Relaxed structures: In0.625Al0.25Ga0.125As/In0.125Ga0.875As0.125Sb0.875 on InP(001)

Each layer is strained to the substrate's lattice, and an alloy is one quasirandom cell.

A superlattice of the two layers (Al7As27Ga25In16Sb21), relaxed in r2SCAN:
96
Lattice="8.3226 0 0 0 8.3226 0 0 0 36.8127" pbc="T T T"
In 8.293 0.007 0.735
Al 0.006 4.162 0.729
Ga 4.158 4.174 0.771
In 4.196 8.313 0.779
As 2.071 4.235 2.129
As 6.254 4.152 2.17
As 2.071 8.241 2.278
As 6.257 0.013 2.374
Ga 2.075 6.21 3.632
Al 6.248 6.208 3.624
In 2.078 2.11 3.704
Al 6.245 2.118 3.658
As 4.168 6.224 4.985
As 8.315 6.223 4.996
As 4.285 2.09 5.126
As 8.198 2.09 5.133
In 4.2 4.202 6.652
In 8.281 4.201 6.655
In 4.2 8.275 6.654
In 8.279 8.275 6.657
As 2.078 0.001 8.202
As 2.079 4.162 8.16
As 6.241 4.274 8.281
As 6.24 8.211 8.324
In 2.075 2.11 9.769
In 6.243 2.107 9.766
In 2.073 6.216 9.765
Al 6.243 6.214 9.763
As 8.205 6.144 11.244
As 4.27 6.157 11.225
As 4.162 2.167 11.351
As 8.318 2.174 11.367
Ga 4.201 4.205 12.733
Al 8.277 4.2 12.764
In 4.198 8.281 12.774
In 8.277 8.281 12.779
As 2.095 4.282 14.059
As 6.218 4.172 14.221
As 2.079 8.209 14.283
As 6.234 -0.001 14.417
In 2.102 2.148 15.608
Ga 2.094 6.179 15.645
Al 6.21 2.122 15.677
Al 6.218 6.207 15.684
As 0.01 6.139 16.996
As 8.239 2.183 17.053
As 4.141 6.232 17.094
As 4.23 2.083 17.155
Ga 4.172 4.17 18.49
Ga 8.306 4.173 18.469
In 0.066 8.31 18.502
Ga 4.105 8.309 18.536
Sb 2.071 4.143 20.035
As 2.164 0.015 20.077
Sb 6.248 4.176 20.087
Sb 6.17 8.309 20.151
Ga 2.097 6.325 21.505
Ga 2.088 1.994 21.572
Ga 6.246 2.096 21.68
Ga 6.234 6.225 21.696
Sb 0.031 2.06 23.242
Sb 4.137 2.075 23.211
Sb 4.103 6.247 23.18
Sb 0.063 6.259 23.166
Ga 0.052 4.202 24.793
Ga 4.113 4.176 24.756
Ga 0.03 8.277 24.817
Ga 4.131 8.307 24.775
Sb 6.213 4.269 26.304
Sb 6.219 8.212 26.321
Sb 2.116 4.186 26.421
Sb 2.103 8.301 26.425
Ga 2.108 2.085 27.96
In 6.224 2.075 27.966
Ga 2.188 6.241 28.057
Ga 6.12 6.247 28.051
Sb 8.321 6.206 29.505
Sb 0.103 2.128 29.594
As 4.142 6.274 29.59
Sb 4.066 2.047 29.67
Ga 4.142 4.275 31.05
Ga 0.024 4.193 31.141
Ga 4.068 8.214 31.201
In 0.108 8.299 31.308
Sb 6.22 4.175 32.648
Sb 2.11 4.206 32.695
Sb 6.132 8.308 32.832
As 2.21 8.28 32.856
Ga 2.138 2.036 34.22
Ga 6.197 2.142 34.31
Ga 6.234 6.18 34.318
Ga 2.117 6.286 34.298
Sb 0.028 2.158 35.804
Sb 0.009 6.17 35.844
Sb 4.141 2.169 35.907
Sb 4.178 6.155 35.897
